Relaxed structures: I4/m Nb5Se4(100) on I-42d CuGaS2(103)

3 cells of Nb5Se4(100) on 2 of CuGaS2(103), with [001] along [3-1-1]; the film is strained by +3.9% and −4.9% in the plane and +0.2% along its normal. The learned potential PET-MAD placed the film on the substrate, for up to three pairs of terminations. DFT then relaxed up to 6 Å on each side of the interface, with the rest of the substrate held and the rest of the film rigid, and the same atoms of each slab alone.

The interface (32 Cu, 32 Ga, 45 Nb, 64 S and 36 Se atoms), relaxed in r2SCAN+rVV10:
209
Lattice="2.6528 9.5236 0 -10.611 0 0 0 0 53.76" pbc="T T F"
S -6.935 8.848 6.989
S -1.63 8.848 6.989
Cu -8.079 0.661 7.616
Cu -2.773 0.661 7.616
S -6.723 5.256 7.607
S -1.418 5.256 7.607
Cu -5.733 7.234 8.009
Cu -0.427 7.234 8.009
Ga -5.716 3.707 8.693
Ga -0.41 3.707 8.693
S -6.577 1.616 8.775
S -1.271 1.616 8.775
Ga -7.889 9.225 8.966
Ga -2.584 9.225 8.966
S -3.973 7.414 9.397
S 1.332 7.414 9.397
Cu -7.764 5.596 9.602
Cu -2.459 5.596 9.602
S -9.286 3.845 10.133
S -3.98 3.845 10.133
Cu -8.031 1.969 10.534
Cu -2.725 1.969 10.534
S -9.305 0.111 10.882
S -4 0.111 10.882
Ga -5.286 7.828 11.219
Ga 0.02 7.828 11.219
S -6.65 6.007 11.582
S -1.345 6.007 11.582
Ga -5.303 4.203 11.986
Ga 0.003 4.203 11.986
S -6.632 2.358 12.329
S -1.326 2.358 12.329
Cu -5.306 0.533 12.695
Cu 0 0.533 12.695
S -3.977 8.23 13.059
S 1.329 8.23 13.059
Cu -7.958 6.403 13.423
Cu -2.653 6.403 13.423
S -9.285 4.579 13.789
S -3.979 4.579 13.789
Ga -7.958 2.75 14.152
Ga -2.653 2.75 14.152
S -9.287 0.923 14.516
S -3.982 0.923 14.516
Ga -5.306 8.62 14.881
Ga 0 8.62 14.881
S -6.632 6.791 15.243
S -1.326 6.791 15.243
Cu -5.305 4.967 15.609
Cu 0 4.967 15.609
S -6.629 3.14 15.973
S -1.324 3.14 15.973
Cu -5.306 1.313 16.338
Cu 0 1.313 16.338
S -3.979 9.012 16.703
S 1.326 9.012 16.703
Ga -7.958 7.183 17.066
Ga -2.653 7.183 17.066
S -3.982 5.357 17.43
S 1.324 5.357 17.43
Ga -7.958 3.53 17.795
Ga -2.653 3.53 17.795
S -9.285 1.701 18.158
S -3.979 1.701 18.158
Cu -5.306 9.4 18.523
Cu 0 9.4 18.523
S -6.629 7.573 18.888
S -1.324 7.573 18.888
Cu -5.306 5.747 19.252
Cu 0 5.747 19.252
S -6.632 3.922 19.617
S -1.326 3.922 19.617
Ga -5.306 2.093 19.98
Ga 0 2.093 19.98
S -6.634 0.267 20.345
S -1.329 0.267 20.345
Ga -7.958 7.963 20.709
Ga -2.653 7.963 20.709
S -3.979 6.135 21.072
S 1.326 6.135 21.072
Cu -7.958 4.31 21.438
Cu -2.653 4.31 21.438
S -9.282 2.483 21.802
S -3.977 2.483 21.802
Cu -7.958 0.657 22.166
Cu -2.653 0.657 22.166
S -6.632 8.356 22.532
S -1.326 8.356 22.532
Ga -5.306 6.527 22.895
Ga 0 6.527 22.895
S -6.634 4.7 23.259
S -1.329 4.7 23.259
Ga -5.306 2.873 23.623
Ga 0 2.873 23.623
S -6.632 1.045 23.986
S -1.326 1.045 23.986
Cu -7.925 8.771 24.38
Cu -2.634 8.753 24.367
S -3.974 6.926 24.702
S 1.332 6.955 24.7
Cu -7.997 5.11 25.027
Cu -2.67 5.088 25.08
S -9.251 3.255 25.412
S -3.993 3.261 25.478
Ga -7.988 1.381 25.774
Ga -2.632 1.445 25.855
S -1.355 9.172 26.212
S -6.655 9.1 26.254
Ga -5.282 7.281 26.546
Ga 0.031 7.379 26.538
S -6.646 5.443 26.817
S -1.268 5.515 26.832
Cu 0.071 3.713 27.232
Cu -5.412 3.581 27.27
S -1.169 1.833 27.573
S -6.74 1.758 27.65
Cu -5.273 0.007 28.138
Cu -7.846 9.502 28.213
S -3.941 7.575 28.323
S 1.259 7.751 28.417
Ga -8.132 5.881 28.457
Ga -2.152 6.005 28.89
S -4.055 4.052 29.024
Ga -8.379 2.211 29.183
S -9.435 4.189 29.165
S -3.793 0.662 29.783
Ga -1.845 2.182 29.752
S -9.706 0.819 30.307
Se -6.721 6.201 30.44
Nb -4.14 5.814 30.624
Se -6.43 2.53 30.923
Se -4.114 8.367 31.17
Nb -3.893 3.059 31.276
Nb -4.894 0.348 31.898
Nb -7.83 0.904 32.412
Nb -6.725 4.562 32.471
Se -2.429 4.868 32.501
Nb -6.104 7.584 32.558
Se -2.84 1.477 33.162
Se -1.242 7.801 33.185
Nb -5.591 2.274 33.678
Nb -4.682 5.407 33.681
Nb -3.832 8.537 33.825
Se -8.348 3.047 34.035
Se -7.616 6.3 34.233
Se -6.764 9.462 34.21
Nb -4.166 0.085 35.038
Nb -3.28 3.28 35.035
Nb -2.409 6.457 35.082
Nb -7.385 1.055 35.578
Nb -6.507 4.292 35.599
Nb -5.623 7.421 35.641
Se -0.92 2.462 35.803
Se -0.041 5.594 35.796
Se 0.83 8.789 35.845
Se -5.126 2.133 36.473
Se -4.266 5.284 36.526
Nb -10.201 0.303 36.627
Nb -9.259 3.449 36.567
Nb -8.417 6.642 36.626
Se -3.362 8.456 36.559
Nb -2.748 1.29 37.345
Nb -1.864 4.465 37.345
Nb -0.98 7.639 37.345
Se -8.265 1.449 38.026
Se -7.381 4.623 38.026
Se -6.497 7.798 38.026
Nb -0.38 2.278 38.618
Nb 0.504 5.452 38.618
Nb 1.388 8.627 38.618
Se -3.114 3.118 39.207
Se -2.23 6.292 39.207
Se -1.345 9.467 39.207
Nb -9.512 0.095 39.897
Nb -8.628 3.269 39.897
Nb -7.743 6.444 39.897
Nb -2.062 1.091 40.614
Se -6.223 2.432 40.643
Nb -1.178 4.266 40.614
Se -5.339 5.606 40.643
Nb -0.293 7.44 40.614
Se -4.454 8.781 40.643
Se 0.177 2.117 41.463
Se 1.061 5.292 41.463
Se 1.946 8.466 41.463
Nb -4.836 0.284 41.58
Nb -3.952 3.458 41.58
Nb -3.067 6.633 41.58
Nb -8.046 1.274 42.204
Nb -7.162 4.449 42.204
Nb -6.277 7.623 42.204
Se -3.028 1.498 43.122
Se -2.144 4.672 43.122
Se -1.259 7.847 43.122
Nb -5.714 2.279 43.386
Nb -4.83 5.453 43.386
Nb -3.946 8.628 43.386
Se -8.219 3.02 44.218
Se -7.335 6.194 44.218
Se -6.451 9.369 44.218
Nb -4.551 0.234 44.949
Nb -3.667 3.408 44.949
Nb -2.783 6.583 44.949
Nb -6.948 0.932 45.467
Nb -6.063 4.107 45.467
Nb -5.179 7.281 45.467
Se -4.966 2.076 46.877
Se -4.082 5.25 46.877
Se -3.198 8.425 46.877

The strained slab of I4/m Nb5Se4(100) alone (45 Nb and 36 Se atoms), relaxed in r2SCAN+rVV10:
81
Lattice="2.6528 9.5236 0 -10.611 0 0 0 0 30.24" pbc="T T F"
Se -6.286 2.64 6.88
Se -5.401 5.815 6.88
Se -4.517 8.989 6.88
Nb -5.206 0.612 8.3
Nb -4.322 3.786 8.3
Nb -3.437 6.961 8.3
Nb -7.58 1.304 8.803
Nb -6.696 4.478 8.803
Nb -5.811 7.653 8.803
Se -3.034 1.695 9.479
Se -2.149 4.87 9.479
Se -1.265 8.044 9.479
Nb -5.578 2.448 10.337
Nb -4.694 5.623 10.337
Nb -3.809 8.797 10.337
Se -9.17 0.068 10.594
Se -8.286 3.242 10.594
Se -7.401 6.417 10.594
Nb -4.114 0.272 11.506
Nb -3.23 3.447 11.506
Nb -2.345 6.621 11.506
Nb -7.355 1.274 12.127
Nb -6.471 4.449 12.127
Nb -5.587 7.623 12.127
Se -0.862 2.623 12.286
Se 0.022 5.798 12.286
Se 0.907 8.973 12.286
Nb -10.097 0.464 13.103
Se -5.046 2.286 13.061
Nb -9.213 3.639 13.103
Se -4.162 5.46 13.061
Nb -8.328 6.814 13.103
Se -3.278 8.635 13.061
Nb -2.659 1.464 13.849
Nb -1.774 4.639 13.849
Nb -0.89 7.813 13.849
Se -8.175 1.622 14.53
Se -7.291 4.797 14.53
Se -6.407 7.971 14.53
Nb -0.29 2.451 15.122
Nb 0.594 5.626 15.122
Nb 1.478 8.8 15.122
Se -3.908 0.117 15.711
Se -3.024 3.291 15.711
Se -2.14 6.466 15.711
Nb -9.422 0.268 16.401
Nb -8.538 3.443 16.401
Nb -7.654 6.617 16.401
Nb -1.972 1.265 17.118
Se -6.133 2.605 17.147
Nb -1.088 4.439 17.118
Se -5.249 5.78 17.147
Nb -0.204 7.614 17.118
Se -4.365 8.954 17.147
Se 0.267 2.291 17.967
Se 1.151 5.465 17.967
Se 2.035 8.64 17.967
Nb -4.746 0.457 18.084
Nb -3.862 3.632 18.084
Nb -2.978 6.806 18.084
Nb -7.956 1.448 18.708
Nb -7.072 4.622 18.708
Nb -6.188 7.797 18.708
Se -2.938 1.671 19.626
Se -2.054 4.846 19.626
Se -1.17 8.02 19.626
Nb -5.625 2.452 19.89
Nb -4.74 5.627 19.89
Nb -3.856 8.801 19.89
Se -9.014 0.019 20.722
Se -8.129 3.193 20.722
Se -7.245 6.368 20.722
Nb -4.461 0.407 21.453
Nb -3.577 3.582 21.453
Nb -2.693 6.756 21.453
Nb -6.858 1.106 21.971
Nb -5.974 4.28 21.971
Nb -5.089 7.455 21.971
Se -4.877 2.25 23.381
Se -3.992 5.424 23.381
Se -3.108 8.599 23.381

The interface (32 Cu, 32 Ga, 45 Nb, 64 S and 36 Se atoms), relaxed in r2SCAN+rVV10:
209
Lattice="2.6528 9.5236 0 -10.611 0 0 0 0 53.76" pbc="T T F"
S -6.769 0.803 7.031
S -1.463 0.803 7.031
S -3.984 6.67 7.85
S 1.322 6.67 7.85
Ga -3.12 8.774 8.045
Ga 2.185 8.774 8.045
S -9.267 3.039 8.756
S -3.961 3.039 8.756
Cu -7.781 1.152 8.997
Cu -2.476 1.152 8.997
Ga -8.309 5.022 8.952
Ga -3.004 5.022 8.952
S -6.655 8.917 9.482
S -1.349 8.917 9.482
Cu -5.209 7.101 9.756
Cu 0.097 7.101 9.756
S -6.535 5.278 10.275
S -1.229 5.278 10.275
Ga -5.304 3.321 10.556
Ga 0.002 3.321 10.556
S -6.664 1.549 10.963
S -1.358 1.549 10.963
Ga -7.932 9.28 11.334
Ga -2.627 9.28 11.334
S -3.982 7.458 11.676
S 1.323 7.458 11.676
Cu -7.978 5.607 12.028
Cu -2.672 5.607 12.028
S -9.297 3.783 12.412
S -3.991 3.783 12.412
Cu -7.958 1.97 12.787
Cu -2.653 1.97 12.787
S -9.285 0.145 13.153
S -3.979 0.145 13.153
Ga -5.306 7.84 13.516
Ga 0 7.84 13.516
S -6.634 6.013 13.88
S -1.329 6.013 13.88
Ga -5.306 4.187 14.244
Ga 0 4.187 14.244
S -6.632 2.358 14.607
S -1.326 2.358 14.607
Cu -5.306 0.533 14.973
Cu 0 0.533 14.973
S -3.977 8.23 15.337
S 1.329 8.23 15.337
Cu -7.958 6.403 15.701
Cu -2.653 6.403 15.701
S -9.285 4.579 16.067
S -3.979 4.579 16.067
Ga -7.958 2.75 16.43
Ga -2.653 2.75 16.43
S -9.287 0.923 16.794
S -3.982 0.923 16.794
Ga -5.306 8.62 17.159
Ga 0 8.62 17.159
S -6.632 6.791 17.521
S -1.326 6.791 17.521
Cu -5.305 4.967 17.887
Cu 0 4.967 17.887
S -6.629 3.14 18.251
S -1.324 3.14 18.251
Cu -5.306 1.313 18.616
Cu 0 1.313 18.616
S -3.979 9.012 18.981
S 1.326 9.012 18.981
Ga -7.958 7.183 19.344
Ga -2.653 7.183 19.344
S -3.982 5.357 19.709
S 1.324 5.357 19.709
Ga -7.958 3.53 20.073
Ga -2.653 3.53 20.073
S -9.285 1.701 20.436
S -3.979 1.701 20.436
Cu -5.306 9.4 20.801
Cu 0 9.4 20.801
S -6.629 7.573 21.166
S -1.324 7.573 21.166
Cu -5.306 5.747 21.53
Cu 0 5.747 21.53
S -6.632 3.922 21.895
S -1.326 3.922 21.895
Ga -5.306 2.093 22.258
Ga 0 2.093 22.258
S -6.634 0.267 22.623
S -1.329 0.267 22.623
Ga -7.958 7.963 22.987
Ga -2.653 7.963 22.987
S -3.979 6.135 23.35
S 1.326 6.135 23.35
Cu -7.958 4.31 23.716
Cu -2.653 4.31 23.716
S -9.282 2.483 24.08
S -3.977 2.483 24.08
Cu -7.958 0.657 24.444
Cu -2.653 0.657 24.444
S -6.6 8.337 24.806
S -1.339 8.352 24.796
Ga -5.282 6.493 25.189
Ga 0.018 6.537 25.211
S -6.635 4.691 25.543
S -1.352 4.73 25.607
Ga -5.314 2.87 25.917
Ga 0.008 2.907 25.877
S -1.266 1.041 26.164
S -6.707 1.071 26.304
Cu -2.828 8.704 26.539
Cu -7.932 8.736 26.617
S 1.406 6.875 26.989
S -4.007 6.842 27.07
Cu -7.805 5.107 27.479
Cu -2.463 5.155 27.628
S -9.216 3.295 27.651
S -3.953 3.301 27.752
Ga -2.667 1.425 27.907
S -1.225 9.047 28.109
Ga -8.028 1.4 28.211
S -6.736 9.054 28.541
Ga -5.568 7.096 28.767
Ga 0.433 7.522 28.997
Cu -0.224 3.762 29.125
Cu -5.603 3.529 29.326
Cu -5.604 0.036 29.406
S -6.794 5.42 29.477
S -1.069 5.745 29.48
S -1.102 1.75 29.584
Cu 2.004 9.052 29.952
S -6.851 1.789 30.087
Se -3.947 7.591 30.574
Se -3.953 0.501 31.138
Se -3.412 3.914 31.077
Nb -1.865 1.814 31.881
Nb -1.09 5.01 31.871
Nb 0.061 8.01 31.863
Nb -3.772 5.99 32.538
Nb -3.121 9.037 32.627
Nb -4.807 2.389 32.724
Se 2.009 9.249 33.012
Se 0.09 2.954 33.109
Se 1.049 6.003 33.14
Nb -3.286 0.414 33.785
Nb -2.57 3.698 33.788
Nb -1.59 6.851 33.803
Se -6.703 1.401 34.105
Se -5.386 4.573 34.137
Se -4.614 7.737 34.297
Nb -1.097 1.537 35.123
Nb -0.247 4.7 35.147
Nb 0.689 7.842 35.11
Nb -4.425 2.467 35.517
Nb -3.452 5.72 35.648
Nb -2.628 8.937 35.572
Se -9.387 0.691 35.893
Se -8.48 3.877 35.894
Se -7.588 7.024 35.895
Se -2.951 0.349 36.525
Se -2.123 3.529 36.559
Nb -6.199 4.866 36.641
Se -1.188 6.735 36.588
Nb -7.125 1.697 36.698
Nb -5.361 8.088 36.696
Nb 0.321 2.711 37.408
Nb 1.205 5.885 37.408
Nb 2.089 9.06 37.408
Se -5.196 2.869 38.089
Se -4.312 6.043 38.089
Se -3.428 9.218 38.089
Nb -8.806 0.523 38.681
Nb -7.922 3.698 38.681
Nb -7.038 6.872 38.681
Se -0.929 1.363 39.269
Se -0.045 4.538 39.269
Se 0.839 7.712 39.269
Nb -6.443 1.515 39.96
Nb -5.559 4.69 39.96
Nb -4.674 7.864 39.96
Se -4.038 0.677 40.706
Nb -9.604 2.511 40.677
Se -3.154 3.852 40.706
Nb -8.72 5.686 40.677
Se -2.27 7.027 40.706
Nb -7.835 8.86 40.677
Se -8.249 0.363 41.526
Se -7.365 3.537 41.526
Se -6.481 6.712 41.526
Nb -1.767 1.704 41.642
Nb -0.883 4.878 41.642
Nb 0.002 8.053 41.642
Nb -4.977 2.695 42.267
Nb -4.093 5.869 42.267
Nb -3.208 9.044 42.267
Se 0.041 2.918 43.185
Se 0.925 6.092 43.185
Se 1.81 9.267 43.185
Nb -3.53 0.524 43.449
Nb -2.645 3.699 43.449
Nb -1.761 6.873 43.449
Se -6.034 1.266 44.281
Se -5.15 4.44 44.281
Se -4.266 7.615 44.281
Nb -1.482 1.654 45.012
Nb -0.598 4.828 45.012
Nb 0.286 8.003 45.012
Nb -3.879 2.352 45.53
Nb -2.994 5.527 45.53
Nb -2.11 8.701 45.53
Se -2.782 0.322 46.94
Se -1.897 3.496 46.94
Se -1.013 6.671 46.94
